Relaxed structures: amorphous Al0.8Ca0.2O1.02N0.25 on GaN

The learned potential PET-MAD made the insulator by melting and quenching. DFT then relaxed each cell, the stacks only partly.

A periodic stack with two interfaces, and hydrogen caps where the channel is cut (Al47Ca12Ga120H18N137O66), relaxed in r2SCAN:
400
Lattice="9.5674 5.5237 0 -9.5674 5.5237 0 0 0 48.0254" pbc="T T T"
Ga -1.553 2.708 0.001
Ga 1.678 2.771 0.02
Ga -6.379 5.485 0.029
Ga 0.086 5.455 0.017
Ga 3.243 5.543 0.011
Ga -4.705 8.21 0.002
Ga -9.549 5.533 0.119
Ga -1.588 8.306 0.11
Ga 1.569 8.257 0.139
N -3.183 1.854 0.6
N 0.066 1.861 0.65
N 4.864 4.549 0.573
N -4.753 4.618 0.593
N -1.551 4.56 0.594
N -6.321 7.333 0.639
N -3.134 7.272 0.615
N -7.961 4.608 0.705
N 1.654 4.577 0.697
N 7.987 4.622 0.688
N -0.033 7.295 0.668
N 3.205 7.382 0.72
Ga 0.009 1.852 2.605
Ga -7.968 4.606 2.634
Ga -4.777 4.6 2.564
Ga -1.591 4.6 2.574
Ga 1.604 4.603 2.613
Ga 4.798 4.599 2.558
Ga 7.966 4.613 2.619
Ga -3.186 7.344 2.587
Ga -6.371 7.362 2.596
Ga -0.004 7.35 2.616
Ga 3.2 7.368 2.614
Ga 6.371 7.368 2.558
N 0 0 3.237
N -4.784 2.762 3.237
N -1.595 2.762 3.237
N 1.595 2.762 3.237
N 4.784 2.762 3.237
N -6.378 5.524 3.237
N -3.189 5.524 3.237
N 0 5.524 3.237
N 3.189 5.524 3.237
N 6.378 5.524 3.237
N -1.595 8.286 3.237
N 1.595 8.286 3.237
Ga 0 0 5.194
Ga -4.784 2.762 5.194
Ga -1.595 2.762 5.194
Ga 1.595 2.762 5.194
Ga 4.784 2.762 5.194
Ga -6.378 5.524 5.194
Ga -3.189 5.524 5.194
Ga 0 5.524 5.194
Ga 3.189 5.524 5.194
Ga 6.378 5.524 5.194
Ga -1.595 8.286 5.194
Ga 1.595 8.286 5.194
N -3.189 1.841 5.835
N 0 1.841 5.835
N 3.189 1.841 5.835
N -7.973 4.603 5.835
N -4.784 4.603 5.835
N -1.595 4.603 5.835
N 1.595 4.603 5.835
N 4.784 4.603 5.835
N 7.973 4.603 5.835
N -3.189 7.365 5.835
N 0 7.365 5.835
N 3.189 7.365 5.835
Ga -3.189 1.841 7.792
Ga 0 1.841 7.792
Ga 3.189 1.841 7.792
Ga -7.973 4.603 7.792
Ga -4.784 4.603 7.792
Ga -1.595 4.603 7.792
Ga 1.595 4.603 7.792
Ga 4.784 4.603 7.792
Ga 7.973 4.603 7.792
Ga -3.189 7.365 7.792
Ga 0 7.365 7.792
Ga 3.189 7.365 7.792
N 0 0 8.432
N -4.784 2.762 8.432
N -1.595 2.762 8.432
N 1.595 2.762 8.432
N 4.784 2.762 8.432
N -6.378 5.524 8.432
N -3.189 5.524 8.432
N 0 5.524 8.432
N 3.189 5.524 8.432
N 6.378 5.524 8.432
N -1.595 8.286 8.432
N 1.595 8.286 8.432
Ga 0 0 10.389
Ga -4.784 2.762 10.389
Ga -1.595 2.762 10.389
Ga 1.595 2.762 10.389
Ga 4.784 2.762 10.389
Ga -6.378 5.524 10.389
Ga -3.189 5.524 10.389
Ga 0 5.524 10.389
Ga 3.189 5.524 10.389
Ga 6.378 5.524 10.389
Ga -1.595 8.286 10.389
Ga 1.595 8.286 10.389
N -3.189 1.841 11.029
N 0 1.841 11.029
N 3.189 1.841 11.029
N -7.973 4.603 11.029
N -4.784 4.603 11.029
N -1.595 4.603 11.029
N 1.595 4.603 11.029
N 4.784 4.603 11.029
N 7.973 4.603 11.029
N -3.189 7.365 11.029
N 0 7.365 11.029
N 3.189 7.365 11.029
H -3.189 1.841 12.049
H 0 1.841 12.049
H 3.189 1.841 12.049
H -7.973 4.603 12.049
H -1.595 4.603 12.049
H 4.784 4.603 12.049
H -3.189 7.365 12.049
H 0 7.365 12.049
H 3.189 7.365 12.049
H -3.189 1.841 16.009
H 0 1.841 16.009
H 3.189 1.841 16.009
H -7.973 4.603 16.009
H -1.595 4.603 16.009
H 4.784 4.603 16.009
H -3.189 7.365 16.009
H 0 7.365 16.009
H 3.189 7.365 16.009
N -3.189 1.841 17.029
N 0 1.841 17.029
N 3.189 1.841 17.029
N -7.973 4.603 17.029
N -4.784 4.603 17.029
N -1.595 4.603 17.029
N 1.595 4.603 17.029
N 4.784 4.603 17.029
N 7.973 4.603 17.029
N -3.189 7.365 17.029
N 0 7.365 17.029
N 3.189 7.365 17.029
Ga 0 0 17.669
Ga -4.784 2.762 17.669
Ga -1.595 2.762 17.669
Ga 1.595 2.762 17.669
Ga 4.784 2.762 17.669
Ga -6.378 5.524 17.669
Ga -3.189 5.524 17.669
Ga 0 5.524 17.669
Ga 3.189 5.524 17.669
Ga 6.378 5.524 17.669
Ga -1.595 8.286 17.669
Ga 1.595 8.286 17.669
N 0 0 19.626
N -4.784 2.762 19.626
N -1.595 2.762 19.626
N 1.595 2.762 19.626
N 4.784 2.762 19.626
N -6.378 5.524 19.626
N -3.189 5.524 19.626
N 0 5.524 19.626
N 3.189 5.524 19.626
N 6.378 5.524 19.626
N -1.595 8.286 19.626
N 1.595 8.286 19.626
Ga -3.189 1.841 20.266
Ga 0 1.841 20.266
Ga 3.189 1.841 20.266
Ga -7.973 4.603 20.266
Ga -4.784 4.603 20.266
Ga -1.595 4.603 20.266
Ga 1.595 4.603 20.266
Ga 4.784 4.603 20.266
Ga 7.973 4.603 20.266
Ga -3.189 7.365 20.266
Ga 0 7.365 20.266
Ga 3.189 7.365 20.266
N -3.189 1.841 22.223
N 0 1.841 22.223
N 3.189 1.841 22.223
N -7.973 4.603 22.223
N -4.784 4.603 22.223
N -1.595 4.603 22.223
N 1.595 4.603 22.223
N 4.784 4.603 22.223
N 7.973 4.603 22.223
N -3.189 7.365 22.223
N 0 7.365 22.223
N 3.189 7.365 22.223
Ga 0 0 22.863
Ga -4.784 2.762 22.863
Ga -1.595 2.762 22.863
Ga 1.595 2.762 22.863
Ga 4.784 2.762 22.863
Ga -6.378 5.524 22.863
Ga -3.189 5.524 22.863
Ga 0 5.524 22.863
Ga 3.189 5.524 22.863
Ga 6.378 5.524 22.863
Ga -1.595 8.286 22.863
Ga 1.595 8.286 22.863
N 0 0 24.82
N -4.784 2.762 24.82
N -1.595 2.762 24.82
N 1.595 2.762 24.82
N 4.784 2.762 24.82
N -6.378 5.524 24.82
N -3.189 5.524 24.82
N 0 5.524 24.82
N 3.189 5.524 24.82
N 6.378 5.524 24.82
N -1.595 8.286 24.82
N 1.595 8.286 24.82
Ga 1.591 4.611 25.448
Ga 3.185 7.368 25.447
Ga 1.585 10.131 25.445
Ga -3.187 1.841 25.481
Ga -0.009 1.843 25.466
Ga 3.193 1.851 25.473
Ga -4.783 4.606 25.458
Ga -1.598 4.603 25.477
Ga 4.786 4.607 25.463
Ga 7.964 4.609 25.504
Ga -3.197 7.365 25.458
Ga -0.01 7.36 25.467
N -0.049 1.85 27.398
N 3.173 1.858 27.428
N -4.816 4.614 27.422
N -1.625 4.614 27.429
N 1.559 4.638 27.37
N 4.772 4.641 27.369
N -3.224 7.364 27.373
N -0.055 7.363 27.424
N 3.151 7.415 27.38
N 1.536 10.151 27.384
N -3.215 1.861 27.451
N 7.935 4.626 27.528
Ga 1.57 2.799 28.006
Ga -6.437 5.543 27.984
Ga -0.021 5.504 28.042
Ga 3.161 5.537 28.036
Ga 1.542 8.308 28.006
Ga 4.741 8.29 27.985
Ga -0.017 0.045 28.077
Ga -1.609 2.785 28.125
Ga 4.772 2.81 28.11
Ga 6.309 5.548 28.135
Ga -3.218 5.558 28.072
Ga -1.677 8.275 28.052
O 1.305 2.912 29.766
O -6.486 5.143 29.842
N 5.066 3.034 29.907
N 3.242 5.643 29.863
O -1.66 7.953 29.931
N 1.446 8.294 29.928
O 0.299 0.199 29.98
O -4.872 2.833 30.043
N -3.316 5.548 30.004
O -0.243 5.604 29.99
O 6.105 5.849 30.042
N -1.639 2.818 30.055
Al -4.892 4.681 30.519
Al 3.013 7.292 30.546
Al -0.088 7.354 30.493
Al 4.694 4.698 30.556
Al -3.318 7.438 30.643
Al 1.531 10.074 30.599
Al 0.121 1.98 30.663
Al -1.723 4.651 30.69
Al -3.201 1.97 30.751
Ca 1.817 4.337 31.479
O 4.132 4.517 32.176
O -5.155 4.867 32.178
O 2.586 7.063 32.191
O -0.196 7.513 32.249
N 0.515 2.291 32.349
O -3.139 2.289 32.423
O -1.766 5.134 32.372
O 1.644 9.761 32.379
O -3.251 7.529 32.461
Al -1.678 6.77 33.028
Al 1.383 7.987 33.036
Al -6.541 5.063 33.242
Ca -1.338 1.545 33.611
Ca -3.69 4.137 33.691
Al 3.681 4.912 33.786
Al -4.647 7.626 33.831
Al 1.492 2.471 33.893
N -6.484 6.858 33.94
O 2.049 4.254 33.985
O 4.866 3.794 34.651
N -5.956 4.055 34.725
O 4.206 6.327 34.736
O -1.237 6.853 34.669
O 1.578 7.464 34.683
N -4.027 6.35 35.002
O 0.236 2.408 35.155
O 7.158 6.101 35.342
Al 3.211 7.846 35.28
Ca 0.476 5.503 35.51
Al -5.717 5.76 35.453
Al 5.603 5.363 35.56
Al -2.521 6.822 35.888
Ca -0.865 1.478 36.83
Ca 3.824 3.015 36.916
O -1.82 5.536 36.857
O -2.78 8.229 36.923
O -6.423 6.261 36.958
O 3.316 7.584 37.03
N 5.009 5.1 37.25
O 2.167 4.759 37.573
Al 3.473 5.984 37.757
O -9.202 5.682 38.156
Al -7.46 5.886 38.296
O -2.719 1.818 38.525
Al -1.766 5.94 38.526
Al -3.245 8.484 38.568
Ca -5.186 3.231 38.701
Al 5.854 5.868 38.668
O -0.2 3.12 38.779
Al 1.035 4.438 38.903
O -0.09 5.791 38.873
O -4.817 7.986 39
Ca -0.606 9.315 38.986
O -6.891 4.524 39.259
O 2.266 1.732 39.446
Al -1.843 3.038 39.404
O 6.711 4.515 39.446
O -2.7 4.63 39.38
O 4.278 6.509 39.351
O -2.084 7.441 39.398
O 0.953 7.935 39.859
Ca 0.279 1.372 40.325
Al -5.825 7.512 40.308
O 1.706 5.107 40.44
Al 0.424 6.395 40.521
Al 1.651 9.378 40.559
Al -2.657 4.716 41.184
N 0.118 10.309 41.151
N -1.74 2.774 41.274
O -0.818 5.187 41.361
Ca 3.342 6.296 41.446
O 3.871 3.283 41.549
O -4.111 3.644 41.457
O -5.385 6.159 41.461
Ca 6.053 4.082 41.651
N 2.742 8.843 41.867
Al -5.512 4.462 42.134
O 1.03 2.615 42.184
Al -0.384 3.599 42.219
Al -3.212 2.232 42.278
O 5.519 6.186 42.275
O -2.863 6.07 42.365
O 0.379 7.044 42.364
Al 2.604 3.097 42.788
Al -1.109 6.161 42.942
Al -0.178 10.572 42.863
Al -4.541 6.717 42.991
Al 1.595 8.181 43.066
O -3.672 8.197 43.637
O -0.858 4.456 43.735
O 8.377 6.146 43.739
O 2.359 4.455 43.808
O -4.903 5.044 43.785
O -6.193 7.334 43.791
O -3.323 2.702 43.987
O 2.739 7.263 44.007
N 0.581 9.433 44.084
O -1.357 7.049 44.493
Ca 4.996 6.252 44.6
Al -4.165 3.908 44.961
Al -2.958 7.791 45.163
Al -0.278 8.241 45.287
Al -1.388 0.923 45.434
Al -1.244 4.262 45.428
Al 1.948 4.617 45.468
Al -6.23 7.277 45.514
Al 1.38 10.181 45.614
Al 2.83 7.513 45.717
O -2.877 4.914 45.982
O -1.281 2.609 46.126
O 6.692 5.772 46.115
N 4.385 8.435 46.092
O 2.181 2.937 46.213
O 0.218 5.003 46.181
O -6.799 5.691 46.163
N 3.109 5.766 46.229
O -4.545 7.628 46.166
O 0.008 0.096 46.269
N 1.293 8.418 46.316
O -1.776 8.552 46.286
Ga -3.14 5.421 47.923
Ga 6.425 5.54 47.928
Ga 4.753 8.286 47.902

A periodic stack with two interfaces, and hydrogen caps where the channel is cut (Al47Ca12Ga120H18N137O66), relaxed in r2SCAN:
400
Lattice="9.5674 5.5237 0 -9.5674 5.5237 0 0 0 47.9893" pbc="T T T"
Ga -6.379 5.555 0.047
Ga 0.018 0.02 0.12
Ga 4.789 2.779 0.072
Ga -3.177 5.514 0.108
Ga -1.573 8.289 0.061
Ga -1.579 2.784 0.155
N -3.187 1.846 0.622
N 3.182 1.871 0.646
N -4.79 4.579 0.574
N 1.599 4.629 0.61
N 4.78 4.615 0.617
N 7.973 4.614 0.616
N 3.191 7.354 0.61
N 0.035 1.867 0.685
N -7.948 4.633 0.692
N -1.562 4.646 0.677
N -3.182 7.373 0.669
N 0.004 7.381 0.674
Ga 3.189 7.356 2.548
Ga 0.015 1.849 2.619
Ga 3.181 1.848 2.598
Ga -4.79 4.587 2.574
Ga -1.579 4.617 2.615
Ga 1.601 4.612 2.556
Ga 4.774 4.614 2.565
Ga 7.965 4.607 2.594
Ga -3.189 7.37 2.619
Ga 0.006 7.362 2.599
Ga 6.367 7.363 2.579
Ga 1.6 10.122 2.616
N 0 0 3.237
N -4.784 2.762 3.237
N -1.595 2.762 3.237
N 1.595 2.762 3.237
N 4.784 2.762 3.237
N -6.378 5.524 3.237
N -3.189 5.524 3.237
N 0 5.524 3.237
N 3.189 5.524 3.237
N 6.378 5.524 3.237
N -1.595 8.286 3.237
N 1.595 8.286 3.237
Ga 0 0 5.194
Ga -4.784 2.762 5.194
Ga -1.595 2.762 5.194
Ga 1.595 2.762 5.194
Ga 4.784 2.762 5.194
Ga -6.378 5.524 5.194
Ga -3.189 5.524 5.194
Ga 0 5.524 5.194
Ga 3.189 5.524 5.194
Ga 6.378 5.524 5.194
Ga -1.595 8.286 5.194
Ga 1.595 8.286 5.194
N -3.189 1.841 5.835
N 0 1.841 5.835
N 3.189 1.841 5.835
N -7.973 4.603 5.835
N -4.784 4.603 5.835
N -1.595 4.603 5.835
N 1.595 4.603 5.835
N 4.784 4.603 5.835
N 7.973 4.603 5.835
N -3.189 7.365 5.835
N 0 7.365 5.835
N 3.189 7.365 5.835
Ga -3.189 1.841 7.792
Ga 0 1.841 7.792
Ga 3.189 1.841 7.792
Ga -7.973 4.603 7.792
Ga -4.784 4.603 7.792
Ga -1.595 4.603 7.792
Ga 1.595 4.603 7.792
Ga 4.784 4.603 7.792
Ga 7.973 4.603 7.792
Ga -3.189 7.365 7.792
Ga 0 7.365 7.792
Ga 3.189 7.365 7.792
N 0 0 8.432
N -4.784 2.762 8.432
N -1.595 2.762 8.432
N 1.595 2.762 8.432
N 4.784 2.762 8.432
N -6.378 5.524 8.432
N -3.189 5.524 8.432
N 0 5.524 8.432
N 3.189 5.524 8.432
N 6.378 5.524 8.432
N -1.595 8.286 8.432
N 1.595 8.286 8.432
Ga 0 0 10.389
Ga -4.784 2.762 10.389
Ga -1.595 2.762 10.389
Ga 1.595 2.762 10.389
Ga 4.784 2.762 10.389
Ga -6.378 5.524 10.389
Ga -3.189 5.524 10.389
Ga 0 5.524 10.389
Ga 3.189 5.524 10.389
Ga 6.378 5.524 10.389
Ga -1.595 8.286 10.389
Ga 1.595 8.286 10.389
N -3.189 1.841 11.029
N 0 1.841 11.029
N 3.189 1.841 11.029
N -7.973 4.603 11.029
N -4.784 4.603 11.029
N -1.595 4.603 11.029
N 1.595 4.603 11.029
N 4.784 4.603 11.029
N 7.973 4.603 11.029
N -3.189 7.365 11.029
N 0 7.365 11.029
N 3.189 7.365 11.029
H -3.189 1.841 12.049
H 0 1.841 12.049
H 3.189 1.841 12.049
H -7.973 4.603 12.049
H -1.595 4.603 12.049
H 4.784 4.603 12.049
H -3.189 7.365 12.049
H 0 7.365 12.049
H 3.189 7.365 12.049
H -3.189 1.841 16.009
H 0 1.841 16.009
H 3.189 1.841 16.009
H -7.973 4.603 16.009
H -1.595 4.603 16.009
H 4.784 4.603 16.009
H -3.189 7.365 16.009
H 0 7.365 16.009
H 3.189 7.365 16.009
N -3.189 1.841 17.029
N 0 1.841 17.029
N 3.189 1.841 17.029
N -7.973 4.603 17.029
N -4.784 4.603 17.029
N -1.595 4.603 17.029
N 1.595 4.603 17.029
N 4.784 4.603 17.029
N 7.973 4.603 17.029
N -3.189 7.365 17.029
N 0 7.365 17.029
N 3.189 7.365 17.029
Ga 0 0 17.669
Ga -4.784 2.762 17.669
Ga -1.595 2.762 17.669
Ga 1.595 2.762 17.669
Ga 4.784 2.762 17.669
Ga -6.378 5.524 17.669
Ga -3.189 5.524 17.669
Ga 0 5.524 17.669
Ga 3.189 5.524 17.669
Ga 6.378 5.524 17.669
Ga -1.595 8.286 17.669
Ga 1.595 8.286 17.669
N 0 0 19.626
N -4.784 2.762 19.626
N -1.595 2.762 19.626
N 1.595 2.762 19.626
N 4.784 2.762 19.626
N -6.378 5.524 19.626
N -3.189 5.524 19.626
N 0 5.524 19.626
N 3.189 5.524 19.626
N 6.378 5.524 19.626
N -1.595 8.286 19.626
N 1.595 8.286 19.626
Ga -3.189 1.841 20.266
Ga 0 1.841 20.266
Ga 3.189 1.841 20.266
Ga -7.973 4.603 20.266
Ga -4.784 4.603 20.266
Ga -1.595 4.603 20.266
Ga 1.595 4.603 20.266
Ga 4.784 4.603 20.266
Ga 7.973 4.603 20.266
Ga -3.189 7.365 20.266
Ga 0 7.365 20.266
Ga 3.189 7.365 20.266
N -3.189 1.841 22.223
N 0 1.841 22.223
N 3.189 1.841 22.223
N -7.973 4.603 22.223
N -4.784 4.603 22.223
N -1.595 4.603 22.223
N 1.595 4.603 22.223
N 4.784 4.603 22.223
N 7.973 4.603 22.223
N -3.189 7.365 22.223
N 0 7.365 22.223
N 3.189 7.365 22.223
Ga 0 0 22.863
Ga -4.784 2.762 22.863
Ga -1.595 2.762 22.863
Ga 1.595 2.762 22.863
Ga 4.784 2.762 22.863
Ga -6.378 5.524 22.863
Ga -3.189 5.524 22.863
Ga 0 5.524 22.863
Ga 3.189 5.524 22.863
Ga 6.378 5.524 22.863
Ga -1.595 8.286 22.863
Ga 1.595 8.286 22.863
N 0 0 24.82
N -4.784 2.762 24.82
N -1.595 2.762 24.82
N 1.595 2.762 24.82
N 4.784 2.762 24.82
N -6.378 5.524 24.82
N -3.189 5.524 24.82
N 0 5.524 24.82
N 3.189 5.524 24.82
N 6.378 5.524 24.82
N -1.595 8.286 24.82
N 1.595 8.286 24.82
Ga -1.591 4.587 25.447
Ga -3.198 7.37 25.447
Ga 0.001 7.36 25.425
Ga -3.186 1.842 25.494
Ga -0.001 1.849 25.506
Ga 3.188 1.85 25.468
Ga -7.978 4.61 25.451
Ga -4.79 4.59 25.463
Ga 1.598 4.6 25.473
Ga 4.777 4.597 25.505
Ga 7.968 4.614 25.457
Ga 3.2 7.363 25.461
N 3.176 1.853 27.4
N -4.797 4.579 27.41
N -1.59 4.551 27.373
N 1.587 4.591 27.42
N 7.953 4.613 27.412
N 6.382 7.344 27.43
N -3.195 7.363 27.396
N 0.001 7.351 27.357
N 3.2 7.372 27.407
N 1.556 10.13 27.405
N 0.013 1.839 27.514
N 4.742 4.57 27.479
Ga -3.167 5.492 27.91
Ga -1.593 8.273 27.941
Ga 1.597 8.27 27.941
Ga -6.399 5.535 28.041
Ga -0.03 5.507 28.005
Ga 1.624 2.768 28.105
Ga 6.328 5.511 28.106
Ga 9.535 5.516 28.053
Ga 3.163 5.551 28.099
Ga 4.794 8.265 28.124
Ga -1.613 2.739 28.207
Ga -4.803 8.23 28.151
O -3.139 5.448 29.785
O -1.341 8.387 29.804
O 1.446 8.39 29.829
N -6.457 5.567 29.913
N -0.131 5.587 29.908
O 2.852 5.698 29.917
O 4.86 7.962 29.943
O 1.761 3.069 30.045
N 6.416 5.394 30.017
N -1.738 2.829 30.1
N -4.786 7.927 30.059
O -0.026 10.774 30.069
Al -7.917 4.595 30.417
Al -4.687 6.034 30.429
Al -0.009 7.392 30.503
Al -1.712 4.65 30.551
Al 1.477 4.828 30.572
Al 6.367 7.292 30.645
Al -1.611 9.992 30.566
Al 5.46 3.931 30.986
Al 3.148 2.467 31.093
Ca 3.217 7.428 31.449
Ca -0.03 2.573 31.978
O 4.005 3.844 31.989
O -2.604 9.417 31.967
O -4.706 5.512 32.057
O 1.913 9.788 32.135
O -1.494 4.736 32.296
N 0.259 7.434 32.263
N 1.366 4.685 32.381
O 6.164 7.345 32.388
O 2.511 1.506 32.477
Al -6.325 5.396 32.702
Al -0.1 5.723 32.948
Al 3.022 4.708 33.199
Al 0.68 8.91 33.231
O 3.874 6.261 33.414
Ca -3.641 4.154 33.573
O -0.576 10.122 33.62
Al -2.246 9.316 33.718
Al 5.608 6.546 33.891
O -0.256 1.941 34.044
O -5.872 4.544 34.135
O -2.368 7.708 34.235
N 6.691 5.222 34.728
O -0.293 5.735 34.727
Al 8.511 6.031 34.704
O 1.383 8.568 34.748
Ca 1.954 2.01 34.849
O 2.876 4.095 34.805
O -3.738 2.312 35.084
Al -1.875 6.432 35.27
O -2.834 4.96 35.476
Ca 1.805 6.477 35.491
Al 2.72 9.447 35.465
Ca -1.22 3.374 35.761
O -7.195 5.492 36.189
O 3.348 8.029 36.315
N -1.129 1.028 36.458
Al 5.021 7.634 36.639
Ca 3.943 4.199 36.686
Al 7.026 5.426 36.745
O -2.025 6.938 36.919
O 2.34 2.598 37.098
N 5.35 5.973 37.532
O 1.978 5.34 37.59
Ca -3.688 5.367 37.599
Al -7.185 6.41 37.652
O -0.151 3.344 37.884
O -4.132 3.141 38.026
Al -0.495 1.596 38.073
Al -1.401 8.05 38.053
N -2.075 9.765 38.208
Al 1.511 3.721 38.287
O 0.342 7.947 38.324
O -5.636 6.413 38.495
O 0.941 0.68 38.624
Al 1.453 6.651 38.711
Al 5.969 4.969 39.031
Al 4.796 7.508 39.25
O -1.584 1.584 39.438
O 2.945 7.308 39.399
O 5.231 3.368 39.528
O -1.987 7.041 39.514
O 2.52 3.234 39.746
Al -5.646 7.643 39.755
Ca -0.046 10.085 39.769
O 0.611 5.551 39.874
Al -1.076 5.757 40.312
O 5.338 6.053 40.302
O -2.426 4.511 40.415
Al -3.187 7.913 40.482
Al -1.921 2.797 40.596
N -4.814 3.088 40.871
Al 2.952 8.086 41.024
N -4.516 6.721 41.063
Al -4.139 4.752 41.243
O 1.464 8.938 41.316
Ca 2.347 4.862 41.474
O -0.389 3.122 41.651
O -2.204 8.672 41.682
O -2.498 1.763 41.954
O 9.268 5.359 42.042
Al 5.229 6.917 41.961
O -0.919 6.066 42.062
O 3.336 6.788 42.137
Al -0.766 1.496 42.388
Al 0.705 9.6 42.737
Al -1.606 7.522 42.823
Al -0.42 4.48 42.87
Al -4.64 6.682 42.937
O -4.474 4.936 42.988
O 1.216 4.621 43.501
O 5.365 6.315 43.695
O -3.077 7.246 43.832
O -5.932 7.407 43.782
O -0.313 8.315 43.754
O -7.729 4.633 43.91
O -1.692 4.314 43.956
O -0.639 1.479 44.085
Ca 7.334 5.304 44.192
Ca -5.63 3.62 44.315
Al 1.645 4.724 45.248
Al 3.214 1.89 45.434
Al 4.754 6.248 45.373
Al -0.008 7.585 45.472
Al 0.008 1.968 45.579
Al -1.507 4.635 45.591
Al -8.091 4.765 45.601
Al -3.175 7.213 45.591
N 1.641 2.834 45.944
N 3.2 5.431 45.907
N 0.043 5.692 45.953
O 4.755 7.947 46.038
O 6.228 5.494 46.107
O -6.607 5.695 46.135
O -1.694 8.056 46.145
O 0.148 0.28 46.238
O -2.939 5.552 46.212
O -4.731 7.804 46.222
N 1.308 8.59 46.163
O -1.239 3.014 46.331
Ga 3.176 5.526 47.789
Ga 1.606 2.816 47.924
Ga 6.373 5.523 47.93
Ga 0.043 5.583 47.924
Ga 4.768 8.232 47.863
Ga 1.61 8.302 47.964
